Relaxed surfaces of SbSiTe3 (R-3)

Miller indices refer to the conventional cell with roughly a = 7.1 Å, c = 21.0 Å. A slab's termination, or an adsorbate's site, needn't be the most stable one. Unless it was free, the lattice is the bulk crystal's, which may come from another functional.

A (0001) slab (4 Sb, 4 Si and 12 Te atoms), relaxed in PBEsol:
20
Lattice="7.169 0 0 -3.5845 6.2085 0 0 0 25.2054" pbc="T T F"
Te 2.388 0.007 7.145
Te 5.968 2.065 7.145
Te 2.397 4.136 7.145
Si 0 0 7.955
Sb 3.584 2.07 9.091
Sb 0 4.139 9.073
Si 0 0 10.255
Te 1.193 2.084 11.044
Te -2.376 4.133 11.044
Te 1.183 6.199 11.044
Te 2.376 0.006 14.161
Te 5.976 2.055 14.161
Te 2.402 4.148 14.161
Si 0 4.139 14.95
Sb 0 0 16.132
Sb 3.584 2.07 16.115
Si 0 4.139 17.251
Te 4.772 0.003 18.061
Te 1.201 2.074 18.061
Te 4.781 4.132 18.061
